Relaxed structures from a DFT study of these cases:
- an O vacancy with added H near the interface of amorphous Al2O3 on amorphous InGaZnO4
- an O vacancy near the interface of amorphous Al2O3 on amorphous InGaZnO4

They can include metastable forms and reference structures, such as a clean host or a free molecule. Learned potentials proposed many of the starting structures, and made any amorphous part.

A periodic cell (Al52Ga20HIn20O157Zn20, charge +3), relaxed in r2SCAN:
270
Lattice="11 0 0 0 11 0 0 0 25.6374" pbc="T T T"
O 7.658 9.408 0.194
O 0.355 9.985 0.314
In 2.598 3.963 0.465
Zn 6.754 0.01 0.573
Zn 3.468 0.568 0.617
O 5.796 7.192 0.681
In 3.677 7.547 1.043
O 5.843 3.143 1.069
Ga 5.713 5.305 1.088
In 9.45 8.927 1.139
O 3.858 5.412 1.247
O 1.526 7.799 1.209
In 0.199 6.234 1.273
O 9.036 3.906 1.415
Zn 10.971 3.017 1.542
O 3.434 9.814 1.469
O 2.984 2.208 1.626
O 10.95 1.128 1.672
H 8.778 4.77 1.787
Zn 1.569 9.678 1.853
O 9.376 6.948 2.031
O 5.765 0.298 2.164
O 0.961 4.47 2.255
Ga 6.021 2.071 2.508
O 9.042 10.19 2.749
O 6.37 5.47 2.871
O 4.433 7.768 3.077
Ga 10.481 0.233 3.204
In 4.592 9.9 3.229
O 7.606 1.754 3.35
Ga 3.024 2.055 3.437
O 0.734 9.847 3.619
O 0.586 6.618 3.72
Zn 8.957 2.855 3.818
Zn 9.513 6.346 3.837
O 4.827 2.603 3.854
O 3.273 0.331 4.035
Zn 5.131 4.59 4.031
Ga 1.387 4.857 4.023
In 6.362 7.256 4.09
O 6.302 9.309 4.263
In 7.7 10.817 4.322
O 1.774 2.938 4.428
O 9.598 4.442 4.485
O 3.259 5.085 4.486
Zn 3.503 6.947 4.515
O 10.187 1.397 4.6
Ga 0.816 8.204 4.582
Zn 2.034 10.497 5.121
O 8.137 6.828 5.154
O 2.594 8.533 5.169
Ga 5.622 2.321 5.643
O 6.311 4.05 5.562
Zn 0.117 2.909 5.674
O 8.928 10.091 5.846
O 6.617 0.842 5.863
O 0.936 4.908 5.909
O 5.057 6.819 5.944
O 10.894 8.144 6.128
In 8.384 4.809 6.165
In 2.766 3.95 6.374
O 4.03 2.208 6.569
O 1.017 10.7 6.736
In 8.806 8.214 6.836
In 9.953 0.539 6.937
O 9.597 2.707 7.036
Zn 0.374 6.374 7.014
In 3.91 8.175 7.06
O 1.395 2.52 7.219
Zn 2.627 0.895 7.251
O 4.151 10.276 7.266
Zn 5.651 5.41 7.402
O 9.491 6.176 7.5
O 1.893 7.487 7.73
In 6.413 10.771 7.676
O 6.991 8.721 7.794
Ga 0.834 9.088 7.758
O 4.019 4.455 7.932
O 7.368 4.466 7.933
O 8.384 0.404 8.376
O 6.009 1.851 8.542
In 8.008 2.557 8.602
Ga 4.371 2.7 8.569
O 10.148 8.914 8.559
In 0.209 3.091 8.863
O 3.312 1.125 9.112
O 4.211 8.298 9.142
O 10.882 1.006 9.177
Zn 8.516 5.516 9.157
Ga 3.865 10.175 9.219
O 5.849 6.135 9.266
O 1.931 9.703 9.269
O 9.425 3.814 9.704
Zn 2.221 7.627 9.714
In 6.317 8.159 9.722
O 5.682 10.399 9.788
Zn 1.546 0.45 10.002
O 1.677 3.921 10.021
Ga 9.973 7.932 10.153
O 8.283 7.096 10.262
In 9.347 0.175 10.372
O 4.497 3.413 10.364
Ga 4.684 5.285 10.386
O 0.447 6.912 10.428
Zn 5.997 1.256 10.532
O 7.887 1.706 10.643
O 3.169 6.363 10.818
Ga 2.845 2.987 11.196
O 9.699 9.365 11.307
O 2.062 1.381 11.565
In 1.186 5.32 11.655
In 9.112 2.975 11.771
O 3.354 9.343 11.778
O 5.418 5.916 12.046
Zn 7.496 6.361 12.042
Ga 4.207 7.496 11.99
O 5.874 8.48 11.985
O 5.14 1.214 12.235
O 10.074 0.988 12.283
O 10.957 3.629 12.308
Zn 4.938 10.32 12.417
O 8.111 4.636 12.465
O 2.796 4.157 12.585
Ga 0.819 1.247 12.896
Ga 9.765 8.969 13.118
O 8.273 7.798 13.27
Ga 2.234 9.107 13.264
Zn 4.331 4.847 13.443
O 0.494 8.275 13.401
O 3.199 7.361 13.491
Ga 5.943 1.994 13.658
O 7.823 2.17 13.716
O 0.513 5.605 13.655
Ga 6.655 8.471 13.809
O 1.454 10.754 13.793
O 5.865 3.795 13.995
Al 10.99 3.984 14.109
Al 7.694 4.092 14.09
O 6.21 10.225 14.069
O 0.61 2.293 14.37
Al 0.592 6.996 14.644
O 9.482 10.033 14.586
In 9.295 1.137 14.866
O 9.35 3.807 14.89
O 7.399 5.612 15.054
O 3.053 9.264 15.055
O 5.678 7.635 15.232
O 4.08 5.703 15.311
Al 3.587 7.534 15.303
O 5.301 1.471 15.355
Al 1.86 10.465 15.538
O 10.159 7.282 15.61
O 2.997 3.382 15.739
O 1.928 6.786 15.729
Al 6.146 10.954 15.68
Al 5.764 5.741 15.846
O 0.624 4.242 15.982
Al 2.405 5.046 16.029
Al 8.601 6.526 16.037
Al 1.326 2.499 16.066
Al 9.782 9.023 16.072
O 7.785 0.342 16.243
O 2.175 0.986 16.267
O 8.127 8.287 16.326
O 0.434 9.694 16.335
Al 4.542 2.783 16.36
O 10.454 1.893 16.583
Al 9.733 3.603 16.71
O 5.677 4.136 16.77
O 5.492 9.778 16.803
Al 6.469 8.248 16.936
O 8.887 5.19 17.203
O 8.006 2.846 17.261
O 3.915 7.686 17.259
O 6.606 6.415 17.386
Al 7.219 4.374 17.619
O 2.695 10.185 17.721
Al 7.838 1.187 17.796
O 2.457 5.212 17.803
Al 4.144 9.328 17.837
O 4.226 1.941 17.87
O 1.494 2.594 18.024
Al 0.959 9.598 18.043
Al 2.576 1.05 18.102
Al 2.683 6.88 18.281
O 10.275 3.551 18.522
O 1.328 7.956 18.536
O 10.139 9.103 18.505
Al 10.825 1.805 18.606
Al 1.133 4.305 18.649
O 6.423 0.555 18.667
O 6.722 8.529 18.714
O 0.81 0.22 18.801
O 9.251 0.845 18.785
O 0.105 5.747 18.977
Al 7.189 6.825 19.146
O 7.435 4.756 19.341
Al 9.427 5.07 19.259
Al 10.675 7.459 19.285
Al 5.026 1.523 19.41
O 8.92 6.853 19.365
O 4.533 9.369 19.628
Al 9.444 10.307 19.619
Al 6.351 9.992 19.786
O 3.309 0.889 19.863
O 3.458 6.749 19.879
O 1.919 4.22 20.301
O 0.415 1.939 20.424
O 5.888 2.841 20.374
O 5.939 6.426 20.352
O 7.968 10.158 20.502
Al 0.933 0.217 20.676
Al 6.094 4.663 20.728
Al 4.812 7.785 20.699
O 2.022 9.758 20.82
O 5.541 0.369 20.921
Al 3.69 10.462 20.924
O 9.699 4.726 21.028
Al 2.953 5.484 20.994
O 0.085 7.493 21.018
O 10.416 10.368 21.045
Al 1.325 2.99 21.44
O 6.163 8.787 21.477
O 4.375 4.604 21.619
Al 6.472 1.728 21.675
Al 0.104 5.771 21.819
Al 1.658 8.169 21.751
O 3.61 8.252 21.984
O 1.872 6.305 22.099
Al 7.63 9.497 22.09
O 8.173 2.155 22.166
Al 8.727 3.914 22.242
O 7.14 4.762 22.248
O 2.731 2.418 22.422
O 0.971 0.479 22.499
O 0.556 4.008 22.605
Al 10.634 10.202 22.811
O 3.805 10.886 22.756
Al 4.125 3.378 22.864
O 9.11 9.015 22.932
O 5.594 2.37 23.096
O 7.07 10.974 23.103
Al 2.428 0.872 23.283
O 10.193 6.008 23.312
O 0.812 8.887 23.279
Al 6.636 5.762 23.63
O 5.086 6.445 23.616
Al 4.152 7.878 23.599
Al 5.32 10.726 23.643
Al 8.386 1.153 23.667
Al 9.436 7.473 23.782
O 9.196 3.763 23.99
O 9.914 0.393 24.116
O 7.7 7.118 24.139
Al 10.965 4.193 24.221
O 5.395 9.066 24.241
O 4.026 3.431 24.642
O 2.856 8.037 24.754
O 2.035 0.743 24.961
Al 5.567 2.5 24.983
Al 1.104 8.483 25.021
O 5.144 0.721 25.13
O 7.513 1.851 25.099
O 6.721 4.723 25.105
Al 6.632 8.151 25.142
O 0.22 2.674 25.263
O 1.015 5.148 25.305
O 10.385 7.729 25.272
Al 0.277 0.824 25.445
Ga 8.129 3.581 25.471

A periodic cell (Al52Ga20HIn20O157Zn20, charge +1), relaxed in r2SCAN:
270
Lattice="11 0 0 0 11 0 0 0 25.6374" pbc="T T T"
O 0.713 10.116 0.073
In 2.541 3.827 0.409
O 7.638 9.286 0.356
H 8.654 6.129 0.638
Zn 3.496 0.528 0.697
O 5.768 7.098 0.661
Ga 5.617 5.192 1.024
Zn 6.946 10.957 0.98
O 5.776 3.107 1.063
In 3.693 7.533 1.053
O 3.782 5.343 1.229
O 1.573 7.844 1.169
In 0.296 6.249 1.298
Zn 10.802 3.036 1.496
O 9.05 6.339 1.499
In 9.244 8.696 1.532
O 0.02 1.13 1.559
O 8.893 3.567 1.639
O 3.388 9.84 1.619
O 3 2.186 1.698
Zn 1.471 9.743 1.818
O 0.854 4.44 2.245
O 5.705 0.29 2.449
O 8.574 10.745 2.452
Ga 5.733 2.137 2.568
O 6.292 5.404 2.818
Zn 8.223 5.235 2.903
Ga 10.253 0.321 2.993
O 4.282 7.67 3.102
Ga 2.792 2.064 3.503
O 0.81 6.748 3.543
O 0.411 9.902 3.46
In 4.21 9.893 3.547
Zn 8.876 2.77 3.618
O 7.14 2.119 3.747
O 4.554 2.733 3.89
Ga 10.527 8.149 3.861
Zn 4.854 4.745 3.994
Ga 1.213 4.891 4.016
Zn 2.694 7.179 4.131
O 2.886 0.407 4.23
In 7.273 10.961 4.202
O 9.325 4.49 4.324
In 5.982 7.318 4.337
O 10.097 1.46 4.441
O 1.605 3.045 4.461
O 3.076 5.282 4.546
O 5.957 9.389 4.532
O 7.871 6.922 5.02
O 2.85 8.831 5.079
Zn 1.532 10.242 5.052
Ga 5.618 2.497 5.537
O 6.105 4.288 5.524
O 8.71 10.106 5.48
Zn 0.077 2.998 5.726
O 10.597 8.192 5.68
O 6.516 0.976 5.946
O 0.771 4.992 5.904
In 8.233 5.04 5.993
O 4.987 6.838 6.146
In 2.714 4.131 6.415
In 9.73 0.573 6.487
O 4.051 2.39 6.593
In 8.62 8.279 6.591
Zn 0.226 6.644 6.703
O 0.786 10.807 6.755
In 3.797 8.324 6.901
O 9.633 2.643 6.988
Zn 2.66 0.988 7.108
O 1.424 2.609 7.231
O 4.069 10.429 7.283
Zn 5.598 5.437 7.399
O 9.361 6.357 7.387
O 1.681 7.75 7.599
In 6.29 10.854 7.663
O 7.376 4.463 7.802
O 6.992 8.85 7.799
Ga 0.777 9.364 7.939
O 3.945 4.554 8.046
O 8.379 0.434 8.133
In 8.032 2.572 8.501
O 6.016 1.907 8.63
Ga 4.347 2.752 8.563
O 10.071 9.077 8.62
In 0.213 3.083 8.88
Zn 8.49 5.544 9.031
O 4.137 8.352 9.015
O 3.267 1.204 9.115
Ga 3.818 10.25 9.197
O 5.899 6.141 9.282
O 1.911 9.803 9.382
O 10.901 1.131 9.556
O 9.38 3.822 9.63
Zn 2.237 7.625 9.572
In 6.252 8.18 9.653
O 5.632 10.42 9.794
O 1.715 3.917 10.019
In 9.306 10.925 9.975
Ga 9.966 7.912 10.131
Zn 1.601 0.551 10.162
O 8.297 7.087 10.226
O 4.534 3.433 10.385
Ga 4.679 5.301 10.359
O 0.477 6.941 10.364
Zn 6.054 1.294 10.546
O 8.015 1.504 10.578
O 3.191 6.437 10.767
Ga 2.884 3.013 11.212
O 9.758 9.383 11.297
In 1.246 5.368 11.593
O 2.174 1.416 11.739
In 9.144 2.831 11.716
O 3.376 9.372 11.844
O 5.89 8.503 11.943
O 5.435 5.941 12.023
Zn 7.521 6.277 11.961
Ga 4.22 7.527 11.984
O 10.928 3.71 12.146
O 5.21 1.236 12.249
O 8.122 4.536 12.404
Zn 4.995 10.341 12.396
O 2.856 4.259 12.532
O 10.132 1.124 12.797
Ga 0.954 1.288 13.101
Ga 9.802 8.92 13.088
O 8.302 7.74 13.2
Ga 2.282 9.125 13.333
Zn 4.363 4.91 13.447
O 0.555 8.253 13.407
O 3.264 7.347 13.517
Ga 5.934 2.045 13.697
O 0.631 5.571 13.668
O 7.793 2.194 13.784
Ga 6.697 8.436 13.758
Al 10.993 3.977 13.896
O 1.506 10.753 13.941
O 5.879 3.847 14.028
Al 7.761 4.067 14.068
O 6.258 10.191 14.058
O 1.006 2.616 14.351
Al 0.677 6.963 14.648
O 9.495 9.92 14.575
In 9.306 1.053 14.799
O 9.48 3.856 14.844
O 7.476 5.576 15.049
O 3.11 9.231 15.108
O 5.756 7.611 15.22
Al 3.667 7.509 15.328
O 5.332 1.446 15.383
O 4.151 5.694 15.358
O 10.226 7.215 15.592
Al 1.94 10.425 15.678
Al 6.198 10.924 15.664
Al 5.847 5.673 15.848
O 1.996 6.762 15.757
O 3.077 3.392 15.859
Al 9.84 8.953 16.028
Al 1.396 2.521 16.118
Al 2.497 5.049 16.119
Al 8.676 6.46 16.052
O 7.841 0.274 16.233
O 2.236 0.991 16.32
O 10.536 1.868 16.43
Al 4.603 2.745 16.428
O 0.707 4.254 16.42
O 8.215 8.219 16.366
O 0.458 9.649 16.402
Al 9.853 3.567 16.695
O 5.761 4.081 16.8
O 5.554 9.754 16.802
Al 6.534 8.213 16.926
O 8.091 2.769 17.221
O 8.936 5.122 17.208
O 3.996 7.677 17.282
O 6.659 6.383 17.383
Al 7.313 4.28 17.63
O 2.729 10.141 17.706
Al 7.93 1.121 17.783
Al 4.212 9.319 17.849
O 4.293 1.889 17.931
O 2.617 5.218 17.882
O 1.538 2.517 18.127
Al 0.984 9.548 18.116
Al 2.629 1.016 18.163
Al 2.785 6.883 18.329
Al 1.152 4.308 18.495
O 10.275 3.46 18.576
O 1.396 7.908 18.572
O 10.217 9.055 18.628
O 6.514 0.513 18.678
Al 10.908 1.778 18.749
O 6.799 8.499 18.709
O 9.346 0.79 18.784
O 0.88 0.17 18.888
O 0.112 5.704 18.926
Al 7.243 6.788 19.13
Al 9.471 5.001 19.302
Al 10.718 7.396 19.305
O 7.5 4.666 19.351
O 8.96 6.79 19.392
Al 5.105 1.452 19.458
O 4.607 9.326 19.632
Al 9.531 10.285 19.691
Al 6.436 9.945 19.794
O 3.38 0.803 19.909
O 3.536 6.749 19.925
O 1.912 4.242 20.269
O 6.01 6.367 20.337
O 5.958 2.772 20.428
O 0.467 1.882 20.537
O 8.039 10.15 20.54
Al 6.164 4.609 20.742
Al 4.904 7.737 20.716
Al 1.022 0.166 20.769
O 5.616 0.298 20.926
O 2.086 9.697 20.856
Al 3.001 5.446 20.976
O 0.146 7.424 21.026
Al 3.777 10.369 20.989
O 9.739 4.711 21.092
O 10.48 10.363 21.133
Al 1.377 3.031 21.436
O 6.268 8.72 21.459
O 4.432 4.57 21.6
Al 6.536 1.643 21.728
Al 1.711 8.121 21.774
Al 0.167 5.759 21.865
O 3.715 8.276 21.993
O 1.964 6.286 22.117
Al 7.682 9.479 22.123
O 8.227 2.131 22.226
Al 8.773 3.877 22.311
O 7.187 4.72 22.282
O 2.797 2.428 22.371
O 1.104 0.376 22.599
O 0.614 4.028 22.629
O 3.917 10.877 22.813
Al 4.2 3.358 22.864
Al 10.698 10.178 22.898
O 9.141 9.013 23.002
O 5.619 2.279 23.125
O 7.11 10.959 23.119
Al 2.562 0.913 23.291
O 0.809 8.77 23.277
O 10.302 6.049 23.392
O 5.193 6.423 23.587
Al 4.239 7.849 23.602
Al 8.424 1.122 23.724
Al 6.731 5.711 23.686
Al 5.396 10.71 23.777
Al 9.531 7.515 23.896
O 9.988 0.437 24.117
O 9.23 3.817 24.078
Al 0.005 4.296 24.237
O 7.798 7.057 24.25
O 5.49 9.02 24.239
O 4.1 3.432 24.633
O 2.945 8.05 24.743
O 2.239 1.053 24.966
Al 5.606 2.414 25.011
Al 1.18 8.516 25.036
O 7.527 1.822 25.115
O 0.347 2.773 25.247
O 6.805 4.686 25.167
Al 6.656 8.087 25.189
O 5.23 0.649 25.28
O 1.095 5.222 25.298
Al 0.44 0.893 25.381
O 10.391 7.843 25.425
Ga 8.189 3.493 25.605

A periodic cell (Al52Ga20HIn20O157Zn20, charge +1), relaxed in r2SCAN:
270
Lattice="11 0 0 0 11 0 0 0 25.6374" pbc="T T T"
O 0.812 10.156 -0.001
In 2.527 3.794 0.4
O 7.575 9.224 0.37
O 5.705 7.053 0.635
Zn 3.476 0.538 0.671
Ga 5.589 5.172 1.027
In 3.617 7.471 1.022
Zn 6.892 10.879 0.99
O 5.764 3.125 1.106
O 1.508 7.821 1.156
O 3.755 5.3 1.267
In 0.218 6.207 1.295
O 10.99 1.104 1.524
Zn 10.788 3.018 1.496
O 9.137 6.348 1.512
In 9.148 8.503 1.528
O 8.867 3.512 1.623
O 3.377 9.846 1.587
O 2.977 2.173 1.716
Zn 1.458 9.735 1.766
O 0.858 4.401 2.265
O 5.695 0.276 2.468
O 8.552 10.647 2.461
Ga 5.762 2.117 2.582
Zn 8.266 5.184 2.69
Ga 10.224 0.265 2.934
O 6.291 5.444 2.859
O 4.208 7.665 3.059
O 0.432 9.889 3.441
Ga 2.789 2.051 3.514
In 4.202 9.879 3.505
Zn 8.887 2.769 3.636
O 0.841 6.737 3.585
O 7.163 2.073 3.767
O 4.565 2.704 3.905
Ga 10.576 8.159 3.855
Zn 4.868 4.687 4.016
Ga 1.242 4.878 4.009
Zn 2.675 7.178 4.14
O 2.912 0.398 4.244
In 5.905 7.253 4.243
In 7.27 10.902 4.192
O 9.256 4.539 4.278
O 10.113 1.417 4.388
O 5.969 9.304 4.443
O 1.633 3.03 4.523
H 8.521 6.993 4.471
O 3.103 5.274 4.58
Zn 1.548 10.251 5.034
O 7.818 6.918 5.138
O 2.864 8.829 5.094
O 8.67 10.075 5.544
Ga 5.588 2.44 5.556
O 6.124 4.222 5.571
O 10.591 8.182 5.7
Zn 0.062 3.027 5.762
O 6.451 0.894 5.924
O 0.764 4.979 5.897
In 8.288 4.8 6.064
O 5.059 6.846 6.139
In 9.702 0.618 6.407
In 2.7 4.108 6.42
O 4.009 2.361 6.613
O 9.392 2.743 6.747
Zn 0.237 6.626 6.69
O 0.777 10.823 6.742
In 8.708 8.323 6.771
In 3.832 8.319 6.889
Zn 2.616 0.981 7.129
O 1.337 2.626 7.29
O 4.076 10.422 7.293
Zn 5.605 5.434 7.41
O 9.362 6.308 7.373
O 1.693 7.738 7.593
In 6.299 10.855 7.685
O 7.348 4.468 7.889
O 7.022 8.869 7.876
Ga 0.791 9.357 7.905
O 3.947 4.542 8.042
O 8.435 0.464 8.122
In 8.046 2.57 8.518
O 6.023 1.897 8.617
Ga 4.35 2.748 8.57
O 10.081 9.042 8.604
In 0.304 3.113 9.039
Zn 8.514 5.549 9.048
O 4.137 8.351 9.015
O 3.256 1.209 9.12
Ga 3.815 10.248 9.19
O 5.888 6.163 9.294
O 1.902 9.8 9.367
O 10.923 1.147 9.606
O 9.423 3.807 9.61
Zn 2.254 7.608 9.558
In 6.239 8.188 9.698
O 5.617 10.434 9.814
In 9.323 10.937 9.977
O 1.825 3.949 10.081
Zn 1.621 0.524 10.197
O 8.327 7.083 10.239
Ga 9.996 7.903 10.155
O 4.584 3.429 10.397
Ga 4.703 5.302 10.384
O 0.504 6.93 10.373
Zn 6.051 1.308 10.551
O 8.018 1.508 10.578
O 3.21 6.441 10.784
Ga 2.961 3 11.277
O 9.79 9.394 11.291
In 1.306 5.388 11.636
In 9.148 2.818 11.745
O 2.191 1.417 11.757
O 5.89 8.524 11.948
O 3.371 9.382 11.852
O 5.456 5.959 12.04
Zn 7.542 6.288 11.978
Ga 4.226 7.541 11.997
O 10.941 3.721 12.131
O 5.195 1.262 12.253
O 8.133 4.538 12.397
Zn 4.983 10.361 12.404
O 2.901 4.256 12.58
O 10.143 1.125 12.8
Ga 0.965 1.286 13.116
Ga 9.813 8.937 13.092
O 8.306 7.769 13.188
Ga 2.282 9.128 13.346
O 0.557 8.252 13.411
Zn 4.397 4.941 13.478
O 3.266 7.348 13.521
Ga 5.942 2.055 13.701
O 0.638 5.577 13.676
O 7.805 2.196 13.764
Ga 6.704 8.457 13.766
Al -0.001 3.981 13.889
O 5.901 3.855 14.034
O 1.506 10.752 13.954
Al 7.771 4.081 14.068
O 6.256 10.213 14.053
O 1.018 2.627 14.345
O 9.503 9.933 14.578
Al 0.671 6.968 14.662
In 9.309 1.062 14.809
O 9.485 3.855 14.831
O 7.484 5.598 15.035
O 3.119 9.239 15.107
O 5.759 7.631 15.215
Al 3.674 7.52 15.337
O 5.338 1.462 15.385
O 4.163 5.709 15.371
O 10.221 7.225 15.603
Al 1.953 10.431 15.698
Al 6.196 10.937 15.668
O 2 6.772 15.756
O 3.084 3.407 15.858
Al 5.861 5.689 15.856
Al 9.844 8.968 16.038
Al 1.402 2.533 16.118
Al 2.499 5.059 16.121
Al 8.663 6.479 16.068
O 7.842 0.277 16.232
O 2.244 1.006 16.318
O 10.543 1.878 16.419
Al 4.606 2.759 16.436
O 0.708 4.265 16.406
O 8.213 8.245 16.358
O 0.462 9.66 16.406
Al 9.861 3.575 16.691
O 5.771 4.094 16.802
O 5.547 9.767 16.797
Al 6.536 8.236 16.927
O 8.096 2.763 17.21
O 8.931 5.12 17.194
O 3.998 7.688 17.282
O 6.676 6.408 17.369
Al 7.323 4.267 17.633
O 2.726 10.149 17.691
Al 7.929 1.121 17.787
O 4.292 1.899 17.932
O 2.618 5.23 17.881
Al 4.211 9.331 17.853
O 1.537 2.533 18.123
Al 0.983 9.563 18.124
Al 2.627 1.028 18.169
Al 2.786 6.895 18.332
Al 1.155 4.321 18.501
O 10.273 3.468 18.571
O 1.395 7.919 18.563
O 10.215 9.069 18.623
O 6.511 0.516 18.676
O 6.802 8.515 18.705
O 9.35 0.797 18.782
Al 10.909 1.79 18.758
O 0.886 0.19 18.885
O 0.105 5.715 18.9
Al 7.242 6.802 19.125
O 7.503 4.67 19.345
Al 9.472 5.012 19.302
Al 10.717 7.404 19.293
O 8.959 6.8 19.372
Al 5.1 1.451 19.461
O 4.604 9.334 19.627
Al 9.525 10.293 19.698
Al 6.432 9.95 19.804
O 3.381 0.803 19.906
O 3.531 6.762 19.927
O 1.902 4.262 20.265
O 6 6.372 20.316
O 5.954 2.775 20.414
O 0.466 1.901 20.538
O 8.034 10.164 20.546
Al 6.149 4.61 20.726
Al 4.903 7.745 20.716
Al 1.019 0.184 20.777
O 2.074 9.713 20.837
O 5.611 0.303 20.927
Al 2.997 5.459 20.979
O 0.145 7.43 21.009
Al 3.771 10.363 21.003
O 9.737 4.732 21.09
O 10.479 10.38 21.131
Al 1.371 3.054 21.439
O 6.269 8.724 21.445
O 4.425 4.572 21.587
Al 6.527 1.652 21.727
Al 1.7 8.142 21.761
Al 0.165 5.786 21.878
O 3.712 8.326 21.976
O 1.969 6.313 22.114
Al 7.675 9.484 22.131
O 8.222 2.136 22.212
Al 8.754 3.886 22.288
O 7.167 4.721 22.253
O 2.794 2.45 22.358
O 1.102 0.393 22.606
O 0.619 4.059 22.63
O 3.91 10.9 22.826
Al 4.198 3.371 22.868
Al 10.688 10.177 22.899
O 9.136 9.012 22.99
O 5.611 2.288 23.116
O 7.101 10.963 23.128
O 0.818 8.787 23.247
Al 2.559 0.945 23.291
O 10.318 6.086 23.408
O 5.156 6.436 23.54
Al 4.206 7.864 23.589
Al 8.413 1.137 23.724
Al 6.686 5.703 23.656
Al 5.388 10.728 23.797
Al 9.473 7.513 23.918
O 9.219 3.868 24.038
O 9.974 0.44 24.107
Al 10.991 4.33 24.233
O 7.735 7.062 24.179
O 5.451 9.028 24.245
O 4.109 3.454 24.635
O 2.906 8.016 24.726
O 2.242 1.174 24.96
Al 5.647 2.467 25.014
Al 1.143 8.514 25.011
O 7.53 1.885 25.087
O 6.717 4.623 25.107
O 0.277 2.785 25.236
Al 6.606 8.044 25.169
O 5.249 0.68 25.298
Al 0.43 0.912 25.348
O 1.101 5.212 25.31
O 10.357 7.943 25.393
Ga 8.206 3.564 25.566
